Relaxed structures from a DFT study of a vacancy of Te in free-standing monolayer 2H-WTe2

They can include metastable forms and reference structures, such as a clean host or a free molecule. Learned potentials proposed many of the starting structures, and made any amorphous part.

A slab (Te71W36, charge +1, net moment 1 μB), relaxed in HSE06:
107
Lattice="21.1208 0 0 -10.5604 18.2912 0 0 0 20" pbc="T T F"
Te 7.19 1.943 8.105
Te 17.573 1.955 8.1
Te -0.006 8.256 8.12
Te 3.526 8.322 8.109
Te -5.195 17.207 8.127
Te 8.74 17.292 8.104
Te 3.677 1.879 8.188
Te 10.603 2.029 8.204
Te 14.092 2.034 8.213
Te 8.772 5.065 8.212
Te 12.319 5.083 8.191
Te 15.857 5.051 8.203
Te 1.713 5.307 8.191
Te -3.497 8.095 8.21
Te 7.011 8.118 8.214
Te 10.549 8.118 8.209
Te 14.089 8.111 8.217
Te -5.294 11.158 8.19
Te -1.781 11.194 8.209
Te 1.749 11.245 8.212
Te 5.297 11.232 8.202
Te 8.801 11.17 8.193
Te 12.313 11.178 8.218
Te -7.06 14.237 8.208
Te -3.527 14.203 8.213
Te 0.003 14.237 8.182
Te 3.514 14.247 8.191
Te 7.05 14.242 8.217
Te 10.539 14.238 8.195
Te -1.724 17.242 8.215
Te 1.766 17.27 8.193
Te 5.253 17.261 8.2
Te -1.694 4.9 8.342
Te 5.152 5.009 8.299
Te -8.901 17.382 8.329
W 20.721 0.116 10
Te 0.681 2.443 10.001
W 19.25 2.605 10
W 5.544 2.792 10.001
W 8.817 3.012 10.001
W 15.896 3.001 10
W 12.337 3.067 10
W 3.108 3.835 10.001
W 7 6.074 10.001
W 10.55 6.075 10
W 14.081 6.059 10
W 17.584 6.057 10
W -0.032 6.359 10
W 3.438 6.461 10
W -5.261 9.14 10.001
W 8.782 9.142 10
W 12.312 9.131 10
W -1.737 9.158 10.001
W 1.762 9.207 10
W 5.264 9.2 10
W -7.028 12.197 10.001
W -3.556 12.175 10.001
W -0.023 12.24 10.001
W 3.53 12.241 10
W 7.066 12.203 10
W 10.532 12.208 10
W -1.743 15.21 10.001
W 1.753 15.247 10
W 5.266 15.244 10
W 12.276 15.215 10.001
W -5.283 15.264 10.001
W 8.807 15.312 10
W -6.851 18.153 10.001
W -3.503 18.267 10.001
W 0.032 18.287 10.001
W 3.51 18.285 10
W 7.034 18.277 10
Te -1.694 4.9 11.659
Te 5.152 5.009 11.702
Te -8.902 17.382 11.672
Te 3.677 1.879 11.814
Te 10.603 2.029 11.797
Te 14.092 2.034 11.788
Te 8.772 5.065 11.789
Te 12.319 5.083 11.809
Te 15.857 5.051 11.798
Te 1.713 5.308 11.81
Te -3.498 8.095 11.791
Te 7.011 8.118 11.787
Te 10.549 8.118 11.792
Te 14.089 8.111 11.784
Te -5.294 11.158 11.811
Te -1.781 11.194 11.793
Te 1.749 11.246 11.789
Te 5.297 11.232 11.799
Te 8.801 11.17 11.807
Te 12.313 11.178 11.783
Te -7.06 14.237 11.794
Te -3.527 14.203 11.789
Te 0.004 14.237 11.819
Te 3.514 14.247 11.809
Te 7.05 14.242 11.783
Te 10.539 14.238 11.806
Te -1.723 17.242 11.787
Te 1.766 17.27 11.808
Te 5.253 17.26 11.8
Te 7.19 1.943 11.897
Te 17.573 1.955 11.9
Te -0.006 8.256 11.881
Te 3.526 8.322 11.892
Te -5.195 17.207 11.875
Te 8.739 17.292 11.896

A slab (Te71W36, charge +1, net moment 1 μB), relaxed in HSE06:
107
Lattice="21.1208 0 0 -10.5604 18.2912 0 0 0 20" pbc="T T F"
Te 7.141 1.939 8.105
Te 17.66 2.068 8.104
Te -1.79 5.182 8.108
Te 3.491 8.261 8.103
Te -8.726 17.198 8.095
Te 8.868 17.322 8.112
Te 3.568 1.827 8.189
Te 14.11 2.046 8.162
Te 8.721 5.045 8.198
Te 12.287 5.08 8.172
Te 1.61 5.226 8.187
Te 6.971 8.081 8.2
Te 14.053 8.126 8.173
Te -3.549 8.174 8.175
Te -0.025 8.258 8.211
Te -5.292 11.17 8.239
Te -1.767 11.213 8.177
Te 1.761 11.247 8.181
Te 8.784 11.153 8.167
Te 12.305 11.158 8.176
Te -7.011 14.177 8.164
Te -3.493 14.203 8.182
Te 0.04 14.248 8.24
Te 7.068 14.248 8.159
Te 3.553 14.264 8.164
Te -5.182 17.19 8.21
Te -1.697 17.24 8.178
Te 1.811 17.285 8.166
Te 10.6 2.023 8.263
Te 5.071 4.958 8.321
Te 15.828 5.08 8.296
Te 10.52 8.109 8.262
Te 5.294 11.219 8.266
Te 10.558 14.227 8.312
Te 5.37 17.324 8.322
W 14.039 0.073 10
W 17.833 0.139 10
Te 0.344 2.223 10
W 5.439 2.726 10
W 15.886 2.932 10
W 8.747 3.021 10
W 12.408 3.088 10
W 19.071 3.305 10
W 2.973 3.747 10
W 6.958 6.049 10
W 10.511 6.009 10
W 13.978 6.135 10
W -3.457 6.185 10
W -0.167 6.238 10
W 3.325 6.395 10
W 5.229 9.112 10
W 15.81 9.102 10
W -1.821 9.216 10
W 1.799 9.238 10
W 8.699 9.155 10
W 12.348 9.16 10
W 10.539 12.082 10
W -3.488 12.209 10
W -0.004 12.184 10
W 14.032 12.198 10.001
W 3.479 12.279 10
W 7.126 12.256 10
W -5.262 15.156 10
W -1.767 15.247 10
W 5.323 15.164 10
W -8.659 15.268 10
W 1.851 15.293 10
W 8.707 15.358 10
W 10.669 17.908 10
W -7.009 18.06 10
W 0.051 18.215 10
W -3.417 18.273 10
Te 10.6 2.023 11.738
Te 5.071 4.958 11.678
Te 15.828 5.08 11.704
Te 10.52 8.109 11.738
Te 5.294 11.219 11.734
Te 10.558 14.227 11.688
Te 5.37 17.324 11.679
Te 3.568 1.827 11.812
Te 14.11 2.046 11.838
Te 8.721 5.045 11.802
Te 12.287 5.08 11.829
Te 1.611 5.227 11.814
Te 6.971 8.08 11.8
Te 14.053 8.126 11.828
Te -3.548 8.174 11.826
Te -0.025 8.258 11.789
Te -5.292 11.17 11.761
Te -1.767 11.213 11.824
Te 1.761 11.247 11.819
Te 8.784 11.153 11.834
Te 12.305 11.158 11.825
Te -7.011 14.178 11.836
Te -3.493 14.204 11.818
Te 0.04 14.248 11.76
Te 7.068 14.248 11.842
Te 3.553 14.264 11.837
Te -5.182 17.19 11.79
Te -1.697 17.24 11.822
Te 1.811 17.285 11.834
Te 7.141 1.939 11.895
Te 17.66 2.068 11.896
Te -1.789 5.181 11.892
Te 3.492 8.261 11.897
Te -8.726 17.198 11.905
Te 8.868 17.322 11.887

A slab (Te71W36, charge -1, net moment 1 μB), relaxed in r2SCAN+rVV10:
107
Lattice="21.2283 0 0 -10.6142 18.3843 0 0 0 20" pbc="T T F"
Te 0.03 2.069 7.994
Te 3.551 2.06 8.276
Te 17.7 2.06 8.304
Te 1.789 5.098 8.288
Te 5.323 5.116 8.341
Te -0.007 8.165 8.331
Te -5.312 17.357 8.331
Te 5.294 17.355 8.327
Te 8.875 17.377 8.322
Te 7.079 2.046 8.37
Te 10.617 2.047 8.381
Te 14.157 2.048 8.375
Te -1.776 5.029 8.361
Te 8.854 5.111 8.395
Te 12.387 5.111 8.401
Te 15.92 5.107 8.363
Te -3.537 8.157 8.377
Te 3.542 8.171 8.369
Te 7.083 8.177 8.397
Te 10.62 8.176 8.402
Te 14.156 8.171 8.413
Te -5.314 11.232 8.396
Te -1.776 11.227 8.387
Te 1.767 11.23 8.378
Te 5.313 11.236 8.383
Te 8.85 11.24 8.404
Te 12.384 11.242 8.414
Te -7.089 14.309 8.378
Te -3.547 14.295 8.387
Te -0.006 14.294 8.371
Te 3.534 14.293 8.376
Te 7.085 14.305 8.376
Te 10.614 14.305 8.367
Te -8.917 17.404 8.367
Te -1.773 17.362 8.376
Te 1.761 17.362 8.374
W -0.104 0.308 10.039
W -1.593 2.817 10.024
W 1.649 2.967 9.967
W 3.533 0.039 10.094
W 17.691 0.01 10.092
W 5.279 3.081 10.131
W 15.957 3.067 10.148
W 0.023 6.102 10.094
W 3.544 6.097 10.132
W 10.61 0.005 10.174
W 8.845 3.059 10.18
W 12.388 3.057 10.184
W 7.065 6.12 10.178
W 10.618 6.135 10.199
W 14.172 6.111 10.193
W 17.687 6.097 10.154
W -5.287 9.189 10.195
W -1.755 9.163 10.167
W 1.75 9.169 10.157
W 5.299 9.194 10.181
W 8.852 9.194 10.2
W 12.38 9.192 10.207
W 3.54 12.25 10.176
W -7.069 12.277 10.196
W -3.546 12.251 10.186
W -0.001 12.257 10.174
W 7.071 12.268 10.186
W 10.61 12.286 10.195
W -5.324 15.345 10.167
W -1.767 15.319 10.174
W 1.76 15.316 10.17
W 5.309 15.339 10.157
W 12.357 15.339 10.157
W 8.865 15.352 10.152
W -3.565 18.377 10.156
W 3.554 18.376 10.156
Te -1.689 4.917 11.836
Te -8.96 17.533 11.844
Te 7.028 2.043 11.945
Te 17.82 2.018 11.903
Te 3.399 2.063 11.868
Te 1.719 4.96 11.853
Te 0.003 8.099 11.946
Te 3.513 8.127 11.949
Te -5.364 17.4 11.945
Te 5.345 17.387 11.94
Te 8.892 17.5 11.896
Te 10.613 2.038 11.98
Te 14.196 2.035 11.953
Te 5.279 5.09 11.959
Te 8.834 5.099 11.98
Te 12.395 5.096 11.987
Te 15.959 5.078 11.977
Te -3.505 8.124 11.973
Te 7.063 8.165 11.98
Te 10.614 8.172 12.006
Te 14.169 8.162 11.988
Te -5.305 11.237 11.993
Te -1.764 11.213 11.966
Te 1.765 11.211 11.961
Te 5.302 11.236 11.982
Te 8.841 11.253 11.988
Te 12.384 11.256 11.99
Te -3.553 14.313 11.966
Te -0.003 14.297 11.975
Te 3.545 14.306 11.959
Te 7.091 14.344 11.958
Te -7.099 14.352 11.974
Te 10.609 14.351 11.98
Te -1.79 17.371 11.961
Te 1.778 17.366 11.959

A slab (Te71W36, charge -1, net moment 1 μB), relaxed in HSE06:
107
Lattice="21.1208 0 0 -10.5604 18.2912 0 0 0 20" pbc="T T F"
Te 0.028 2.057 8.009
Te 3.536 2.044 8.268
Te 17.608 2.049 8.292
Te 1.778 5.078 8.279
Te 5.295 5.089 8.33
Te -0.007 8.125 8.322
Te -5.283 17.268 8.323
Te 5.266 17.266 8.315
Te 8.831 17.289 8.312
Te 7.044 2.035 8.361
Te 10.563 2.036 8.369
Te 14.086 2.039 8.367
Te -1.769 5.008 8.352
Te 8.808 5.084 8.385
Te 12.322 5.084 8.389
Te 15.837 5.082 8.351
Te -3.521 8.116 8.368
Te 3.523 8.13 8.36
Te 7.047 8.135 8.387
Te 10.565 8.134 8.389
Te 14.082 8.129 8.403
Te -5.288 11.174 8.384
Te -1.767 11.171 8.378
Te 1.758 11.174 8.368
Te 5.286 11.18 8.371
Te 8.805 11.182 8.393
Te 12.32 11.183 8.403
Te -7.053 14.235 8.37
Te -3.528 14.222 8.378
Te -0.006 14.222 8.36
Te 3.517 14.22 8.366
Te 7.052 14.233 8.368
Te 10.561 14.229 8.355
Te -8.868 17.311 8.357
Te -1.763 17.273 8.366
Te 1.753 17.274 8.364
W -0.096 0.286 10.029
W -1.603 2.814 10.014
W 1.654 2.962 9.959
W 3.516 0.03 10.085
W 17.599 0.009 10.079
W 5.253 3.066 10.119
W 15.879 3.056 10.136
W 0.019 6.076 10.086
W 3.527 6.065 10.12
W 17.591 6.066 10.143
W 1.74 9.124 10.145
W 5.283 15.263 10.144
W 8.827 15.273 10.141
W 12.291 15.256 10.147
W -3.545 18.283 10.144
W 3.537 18.281 10.143
W 10.557 0.006 10.161
W 8.802 3.042 10.167
W 12.322 3.042 10.171
W 7.028 6.088 10.165
W 10.563 6.105 10.185
W 14.097 6.078 10.179
W -5.262 9.144 10.182
W -1.746 9.117 10.155
W 8.808 9.146 10.186
W 12.315 9.144 10.193
W 5.273 9.15 10.168
W -7.034 12.211 10.183
W -3.529 12.188 10.173
W 0 12.197 10.162
W 3.524 12.187 10.163
W 7.035 12.204 10.173
W 10.555 12.223 10.182
W -1.756 15.24 10.162
W 1.751 15.237 10.157
W -5.295 15.267 10.155
Te -1.687 4.899 11.824
Te 1.712 4.942 11.842
Te -8.909 17.434 11.834
Te 6.993 2.033 11.929
Te 14.125 2.025 11.935
Te 17.727 2.005 11.89
Te 3.388 2.05 11.855
Te 5.252 5.063 11.945
Te 0.002 8.062 11.934
Te 3.497 8.087 11.932
Te 1.757 11.156 11.946
Te 3.528 14.234 11.943
Te 7.057 14.272 11.94
Te -5.333 17.309 11.933
Te -1.778 17.282 11.946
Te 1.77 17.278 11.943
Te 5.318 17.298 11.926
Te 8.844 17.412 11.882
Te 10.559 2.028 11.966
Te 8.789 5.073 11.964
Te 12.329 5.07 11.972
Te 15.873 5.054 11.965
Te -3.49 8.084 11.957
Te 7.027 8.123 11.963
Te 10.559 8.129 11.991
Te 14.095 8.12 11.972
Te -5.278 11.179 11.979
Te -1.756 11.157 11.95
Te 5.276 11.18 11.968
Te 8.796 11.194 11.972
Te 12.32 11.196 11.974
Te -3.534 14.239 11.951
Te -0.001 14.225 11.961
Te -7.062 14.276 11.958
Te 10.555 14.273 11.969

A slab (Te71W36, charge -2), relaxed in r2SCAN+rVV10:
107
Lattice="21.2283 0 0 -10.6142 18.3843 0 0 0 20" pbc="T T F"
Te 0.042 2.069 7.987
Te 17.678 2.042 8.305
Te 3.553 2.078 8.289
Te 1.809 5.108 8.284
Te 5.332 5.122 8.346
Te -0.007 8.169 8.33
Te 5.282 17.349 8.348
Te -5.316 17.36 8.334
Te 8.841 17.356 8.315
Te 7.078 2.047 8.376
Te 10.614 2.048 8.398
Te 14.15 2.043 8.384
Te -1.756 4.99 8.416
Te 8.857 5.111 8.409
Te 12.393 5.11 8.415
Te 15.936 5.096 8.392
Te -3.53 8.154 8.379
Te 3.542 8.172 8.379
Te 7.086 8.179 8.407
Te 10.624 8.177 8.419
Te 14.165 8.17 8.43
Te -5.312 11.232 8.408
Te -1.776 11.226 8.401
Te 1.765 11.23 8.384
Te 5.311 11.234 8.398
Te 8.852 11.243 8.417
Te 12.389 11.246 8.428
Te -7.085 14.313 8.38
Te -3.55 14.298 8.399
Te -0.011 14.294 8.38
Te 3.526 14.29 8.385
Te 7.075 14.298 8.381
Te 10.612 14.317 8.393
Te -8.939 17.427 8.409
Te -1.777 17.363 8.386
Te 1.754 17.359 8.384
W 19.616 2.702 10.05
W 1.645 3.003 9.954
W 17.681 0.002 10.108
W 3.56 0.062 10.1
W 21.012 0.32 10.052
W 5.29 3.093 10.139
W 0.076 6.125 10.099
W 3.552 6.097 10.139
W 10.605 0 10.185
W 15.949 3.04 10.163
W 8.837 3.056 10.191
W 12.39 3.055 10.198
W -3.527 6.117 10.167
W 7.07 6.126 10.19
W 10.622 6.132 10.212
W 14.175 6.109 10.207
W -5.271 9.189 10.207
W -1.758 9.156 10.176
W 1.743 9.174 10.164
W 5.299 9.19 10.191
W 8.851 9.196 10.212
W 12.387 9.196 10.219
W 3.532 12.249 10.185
W -7.062 12.287 10.208
W -3.547 12.253 10.196
W 0.002 12.258 10.183
W 7.071 12.271 10.198
W 10.611 12.285 10.208
W -8.848 15.337 10.168
W -5.33 15.347 10.177
W -1.769 15.32 10.183
W 1.754 15.314 10.18
W 5.3 15.321 10.169
W 8.835 15.352 10.164
W -3.569 18.377 10.164
W 3.535 18.376 10.169
Te -1.659 4.883 11.808
Te -8.983 17.564 11.818
Te 17.792 1.995 11.947
Te 3.387 2.084 11.867
Te 1.729 4.961 11.874
Te 5.33 17.377 11.946
Te 8.855 17.477 11.938
Te 7.022 2.041 11.959
Te 10.608 2.037 11.988
Te 14.187 2.028 11.973
Te 5.285 5.095 11.97
Te 8.836 5.098 11.99
Te 12.399 5.095 12
Te 15.975 5.07 11.979
Te -3.496 8.124 11.995
Te 0.006 8.101 11.959
Te 3.508 8.127 11.957
Te 7.064 8.167 11.992
Te 10.617 8.173 12.013
Te 14.178 8.163 11.997
Te -5.301 11.238 12.002
Te -1.763 11.211 11.971
Te 1.762 11.209 11.971
Te 5.299 11.233 11.987
Te 8.843 11.255 11.999
Te 12.389 11.261 11.999
Te -3.556 14.316 11.974
Te -0.008 14.295 11.984
Te 3.535 14.301 11.971
Te 7.079 14.336 11.976
Te -7.094 14.357 11.995
Te 10.609 14.363 11.979
Te -5.367 17.405 11.957
Te -1.797 17.371 11.97
Te 1.768 17.361 11.973

A slab (Te71W36, charge -2), relaxed in r2SCAN+rVV10:
107
Lattice="21.2283 0 0 -10.6142 18.3843 0 0 0 20" pbc="T T F"
Te -0.047 2.007 7.976
Te -1.815 5.172 8.219
Te 3.49 2.055 8.344
Te 0.007 8.208 8.319
Te -8.846 17.329 8.307
Te -5.293 17.359 8.345
Te 5.328 17.374 8.336
Te 8.916 17.357 8.339
Te 7.065 2.042 8.401
Te 10.615 2.05 8.403
Te 14.167 2.05 8.366
Te 17.774 2.105 8.389
Te 1.714 5.008 8.446
Te 5.272 5.085 8.398
Te 8.826 5.101 8.42
Te 12.375 5.103 8.437
Te 15.91 5.122 8.358
Te -3.543 8.187 8.405
Te 3.524 8.151 8.375
Te 7.057 8.156 8.448
Te 10.602 8.163 8.421
Te 14.142 8.172 8.401
Te -5.312 11.239 8.393
Te 1.776 11.245 8.413
Te 5.308 11.226 8.407
Te 8.838 11.226 8.42
Te 12.379 11.224 8.427
Te -1.769 11.253 8.373
Te -7.077 14.291 8.379
Te -3.53 14.302 8.397
Te 0.011 14.31 8.381
Te 3.552 14.307 8.389
Te 7.081 14.298 8.398
Te 10.615 14.276 8.367
Te -1.759 17.369 8.387
Te 1.785 17.375 8.412
W 0.121 0.202 10.006
W -1.451 3.213 9.968
W 1.49 2.721 10.084
W 15.919 3.1 10.147
W 17.71 6.081 10.143
W -0.146 6.181 10.097
W -7.088 18.369 10.108
W 7.128 18.353 10.105
W 10.608 0.013 10.195
W 14.209 0.022 10.173
W 5.257 3.036 10.172
W 12.405 3.028 10.202
W 8.843 3.055 10.209
W 3.516 6.123 10.172
W 7.041 6.084 10.216
W 10.587 6.128 10.222
W 14.178 6.139 10.198
W -1.725 9.214 10.164
W 1.76 9.163 10.174
W 5.255 9.188 10.21
W 8.849 9.192 10.224
W 12.38 9.17 10.216
W 15.902 9.205 10.194
W -3.535 12.249 10.186
W -7.065 12.271 10.198
W -0.019 12.278 10.184
W 3.559 12.275 10.197
W 7.068 12.257 10.207
W 10.607 12.27 10.205
W -5.317 15.337 10.17
W -1.749 15.33 10.185
W 1.779 15.31 10.188
W 8.886 15.318 10.16
W 12.367 15.319 10.156
W 5.313 15.36 10.177
W -3.548 18.369 10.178
Te 17.941 2.112 11.761
Te 1.61 4.921 11.806
Te 3.378 1.999 11.93
Te -3.508 8.143 11.933
Te -8.889 17.463 11.909
Te 8.989 17.492 11.858
Te 7.03 2.026 11.976
Te 10.621 2.038 12.004
Te 14.223 2.044 11.988
Te -1.718 5.043 11.965
Te 5.229 5.061 11.989
Te 8.82 5.088 12.016
Te 12.397 5.092 11.982
Te 15.962 5.095 11.975
Te -0.007 8.137 11.968
Te 3.488 8.126 12.001
Te 7.042 8.154 11.991
Te 10.608 8.164 12.024
Te 14.165 8.165 12.009
Te -5.301 11.241 11.995
Te -1.767 11.23 11.983
Te 1.763 11.228 11.959
Te 5.298 11.235 12.006
Te 8.839 11.247 12.009
Te 12.387 11.242 11.99
Te -7.091 14.337 11.973
Te -3.543 14.312 11.963
Te 0.008 14.307 11.991
Te 3.562 14.323 11.987
Te 7.096 14.347 11.971
Te 10.62 14.327 11.989
Te -5.349 17.381 11.955
Te -1.775 17.367 11.986
Te 1.805 17.378 11.96
Te 5.385 17.41 11.964

A slab (Te71W36, charge -2, net moment 2 μB), relaxed in r2SCAN+rVV10:
107
Lattice="21.2283 0 0 -10.6142 18.3843 0 0 0 20" pbc="T T F"
Te -0.003 2.043 8.027
Te 14.157 2.045 8.347
Te 3.532 2.056 8.269
Te 17.7 2.058 8.274
Te -1.779 5.099 8.264
Te 1.775 5.089 8.278
Te 5.309 5.108 8.33
Te 15.918 5.109 8.329
Te -3.538 8.168 8.35
Te 0.001 8.18 8.306
Te 3.538 8.166 8.347
Te -1.77 11.239 8.349
Te -7.08 14.303 8.348
Te -3.535 14.296 8.35
Te 3.537 14.296 8.349
Te 7.08 14.302 8.349
Te 10.614 14.296 8.33
Te -8.859 17.363 8.271
Te -5.299 17.359 8.307
Te -1.764 17.363 8.349
Te 5.301 17.36 8.306
Te 8.862 17.363 8.271
Te 7.072 2.045 8.35
Te 10.615 2.047 8.363
Te 8.845 5.108 8.374
Te 12.384 5.108 8.376
Te 7.077 8.171 8.376
Te 10.614 8.171 8.379
Te 14.152 8.171 8.373
Te -5.31 11.234 8.363
Te 1.771 11.239 8.351
Te 5.31 11.233 8.363
Te 8.846 11.235 8.374
Te 12.382 11.235 8.375
Te 0.001 14.3 8.35
Te 1.766 17.363 8.351
W 0.002 0.161 9.968
W -1.627 3 9.966
W 1.632 2.97 9.969
W 3.528 0.01 10.064
W 17.704 0.005 10.064
W 5.272 3.07 10.115
W 15.952 3.072 10.113
W -0.009 6.115 10.064
W 3.528 6.098 10.114
W 17.703 6.095 10.114
W -1.75 9.187 10.131
W 1.754 9.185 10.132
W -0.001 12.257 10.146
W -5.304 15.338 10.131
W -1.768 15.322 10.146
W 1.77 15.32 10.147
W 5.305 15.34 10.132
W 8.867 15.346 10.114
W 12.361 15.347 10.114
W -3.551 18.372 10.132
W 3.554 18.375 10.132
W 10.614 0 10.152
W 8.84 3.059 10.159
W 12.391 3.057 10.159
W 7.059 6.117 10.159
W 10.613 6.129 10.174
W 14.171 6.12 10.159
W -5.3 9.191 10.159
W 5.296 9.19 10.159
W 8.847 9.194 10.174
W 12.384 9.191 10.174
W -7.073 12.267 10.159
W -3.536 12.257 10.152
W 3.538 12.258 10.152
W 7.074 12.265 10.159
W 10.613 12.277 10.159
Te 3.385 2.045 11.846
Te 17.848 2.05 11.836
Te -1.697 4.976 11.847
Te 1.693 4.967 11.834
Te -8.924 17.496 11.841
Te 8.928 17.495 11.841
Te 7.025 2.037 11.925
Te 14.205 2.037 11.927
Te 5.265 5.083 11.935
Te 15.963 5.083 11.935
Te -3.507 8.13 11.924
Te 0.001 8.114 11.91
Te 3.507 8.129 11.927
Te -1.765 11.22 11.94
Te 1.766 11.221 11.938
Te -7.096 14.348 11.926
Te -3.548 14.31 11.939
Te 0.001 14.299 11.944
Te 3.55 14.311 11.94
Te 7.097 14.347 11.926
Te 10.614 14.348 11.935
Te -5.356 17.392 11.909
Te -1.783 17.367 11.94
Te 1.785 17.368 11.938
Te 5.358 17.393 11.91
Te 10.615 2.039 11.953
Te 8.83 5.098 11.959
Te 12.399 5.098 11.957
Te 7.061 8.163 11.957
Te 10.615 8.171 11.973
Te 14.168 8.163 11.959
Te -5.303 11.238 11.953
Te 5.303 11.237 11.953
Te 8.845 11.253 11.959
Te 12.384 11.253 11.957

A slab (Te71W36, charge -2), relaxed in HSE06:
107
Lattice="21.1208 0 0 -10.5604 18.2912 0 0 0 20" pbc="T T F"
Te 0.041 1.983 7.989
Te 1.807 5.162 8.191
Te 7.018 2.041 8.349
Te 17.651 2.042 8.321
Te 5.289 5.096 8.34
Te -0.004 8.181 8.291
Te 10.557 14.193 8.349
Te 8.795 17.234 8.3
Te -8.867 17.253 8.311
Te -5.303 17.284 8.315
Te 5.263 17.266 8.325
Te 10.557 2.039 8.383
Te 14.097 2.034 8.406
Te 3.414 2.096 8.399
Te 8.804 5.076 8.435
Te 12.337 5.073 8.401
Te 15.871 5.059 8.37
Te -3.505 8.1 8.362
Te 3.524 8.148 8.408
Te 7.049 8.13 8.383
Te 10.571 8.118 8.402
Te 14.099 8.108 8.444
Te -5.281 11.164 8.386
Te -1.768 11.187 8.409
Te 1.761 11.203 8.353
Te 5.285 11.182 8.373
Te 8.801 11.161 8.421
Te 12.325 11.162 8.4
Te -7.045 14.219 8.396
Te -3.534 14.232 8.368
Te -0.012 14.239 8.362
Te 3.511 14.23 8.392
Te 7.04 14.214 8.363
Te -1.78 17.288 8.408
Te 1.748 17.282 8.368
Te -1.692 4.983 8.45
W -0.096 0.162 9.988
W 1.418 3.243 9.955
W -1.509 2.705 10.07
W 5.286 3.093 10.133
W 3.499 6.034 10.128
W 0.166 6.184 10.081
W 1.701 9.184 10.148
W 8.816 15.227 10.14
W 12.266 15.239 10.144
W -7.1 18.229 10.088
W 7.037 18.281 10.092
W 6.968 0.027 10.156
W 10.574 0.019 10.178
W 8.777 2.999 10.185
W 12.308 3.047 10.193
W 15.912 3.041 10.159
W 14.117 6.035 10.2
W 7.001 6.114 10.184
W 10.595 6.101 10.206
W 17.599 6.082 10.159
W -5.221 9.145 10.193
W -1.745 9.104 10.157
W 8.803 9.109 10.201
W 12.307 9.144 10.207
W 5.312 9.168 10.18
W -3.553 12.216 10.179
W 0.028 12.224 10.167
W 3.519 12.177 10.171
W 7.018 12.207 10.183
W 10.574 12.203 10.188
W 14.087 12.175 10.189
W -1.772 15.222 10.171
W -5.273 15.286 10.158
W 1.73 15.259 10.168
W 5.297 15.262 10.153
W 3.531 18.259 10.161
Te 3.251 2.102 11.715
Te -1.591 4.905 11.77
Te 14.13 2.018 11.94
Te 17.759 1.984 11.924
Te 3.488 8.104 11.9
Te -1.756 11.171 11.928
Te 3.524 14.24 11.936
Te -7.059 14.267 11.937
Te -1.8 17.291 11.93
Te 5.321 17.289 11.942
Te -8.94 17.385 11.853
Te 8.841 17.37 11.879
Te 6.964 2.034 11.972
Te 10.55 2.026 11.991
Te 1.706 5.032 11.963
Te 15.913 5.036 11.988
Te 5.236 5.069 11.965
Te 8.783 5.065 11.953
Te 12.343 5.061 12.002
Te -3.469 8.079 11.981
Te 0.01 8.11 11.962
Te 7.026 8.123 11.998
Te 10.565 8.12 12.011
Te 14.114 8.107 11.961
Te -5.272 11.174 11.991
Te 1.757 11.181 11.971
Te 5.273 11.185 11.985
Te 8.795 11.18 11.964
Te 12.325 11.183 11.994
Te -3.545 14.248 11.972
Te -0.01 14.237 11.977
Te 10.552 14.245 11.974
Te 7.054 14.261 11.958
Te -5.361 17.318 11.95
Te 1.765 17.28 11.971

A slab (Te71W36, charge -2), relaxed in HSE06:
107
Lattice="21.1208 0 0 -10.5604 18.2912 0 0 0 20" pbc="T T F"
Te -0.043 1.989 7.993
Te -1.806 5.159 8.192
Te 3.471 2.045 8.321
Te 14.1 2.04 8.348
Te 15.831 5.095 8.34
Te 0.004 8.179 8.293
Te -8.798 17.239 8.298
Te -5.266 17.268 8.327
Te 5.302 17.285 8.319
Te 8.865 17.258 8.315
Te 7.023 2.036 8.402
Te 10.562 2.04 8.384
Te 17.697 2.095 8.392
Te 1.695 4.982 8.447
Te 5.25 5.06 8.372
Te 8.783 5.075 8.4
Te 12.316 5.077 8.432
Te -3.524 8.145 8.407
Te 3.505 8.102 8.36
Te 7.021 8.111 8.44
Te 10.549 8.12 8.403
Te 14.072 8.131 8.382
Te -5.285 11.183 8.375
Te -1.762 11.202 8.352
Te 1.767 11.188 8.406
Te 5.281 11.166 8.387
Te 8.795 11.165 8.401
Te 12.319 11.164 8.418
Te -7.042 14.217 8.364
Te -3.512 14.23 8.388
Te 0.01 14.24 8.362
Te 3.533 14.233 8.369
Te 7.045 14.221 8.393
Te 10.562 14.199 8.353
Te -1.751 17.283 8.368
Te 1.778 17.288 8.405
W 0.1 0.168 9.991
W -1.433 3.234 9.954
W 1.513 2.703 10.07
W 15.832 3.091 10.133
W 17.623 6.032 10.128
W -0.164 6.178 10.08
W -1.703 9.183 10.147
W 8.848 15.242 10.145
W 12.305 15.235 10.141
W 7.097 18.239 10.09
W -7.041 18.282 10.092
W 10.547 0.017 10.177
W 14.147 0.026 10.155
W 5.211 3.04 10.159
W 8.808 3.047 10.191
W 12.343 3.003 10.184
W 7.005 6.039 10.199
W 3.52 6.085 10.157
W 10.527 6.101 10.204
W 14.118 6.115 10.182
W 1.746 9.106 10.156
W 5.222 9.144 10.192
W 8.811 9.146 10.206
W 12.319 9.114 10.2
W 15.809 9.167 10.179
W -7.022 12.208 10.182
W -3.518 12.181 10.17
W -0.028 12.222 10.166
W 3.549 12.216 10.179
W 7.033 12.18 10.189
W 10.549 12.204 10.188
W 1.771 15.225 10.17
W -5.295 15.262 10.153
W -1.734 15.258 10.167
W 5.275 15.284 10.159
W -3.532 18.264 10.16
Te 17.86 2.103 11.724
Te 1.595 4.905 11.771
Te 3.363 1.985 11.924
Te 6.99 2.019 11.943
Te -3.488 8.102 11.9
Te 1.754 11.171 11.929
Te -3.525 14.24 11.938
Te 7.058 14.268 11.941
Te -5.322 17.291 11.94
Te 1.797 17.291 11.932
Te 5.358 17.319 11.948
Te -8.841 17.374 11.884
Te 8.938 17.389 11.852
Te 10.568 2.027 11.987
Te 14.153 2.034 11.971
Te -1.705 5.027 11.96
Te 5.208 5.038 11.984
Te 8.777 5.062 12
Te 12.337 5.066 11.953
Te 15.883 5.068 11.963
Te -0.01 8.108 11.958
Te 3.469 8.081 11.98
Te 7.007 8.109 11.962
Te 10.555 8.121 12.007
Te 14.094 8.124 11.996
Te -5.274 11.186 11.982
Te -1.758 11.18 11.97
Te 5.271 11.175 11.989
Te 8.795 11.186 11.992
Te 12.326 11.182 11.966
Te 0.008 14.237 11.974
Te 3.543 14.249 11.971
Te 10.568 14.249 11.972
Te -7.055 14.263 11.956
Te -1.767 17.281 11.969
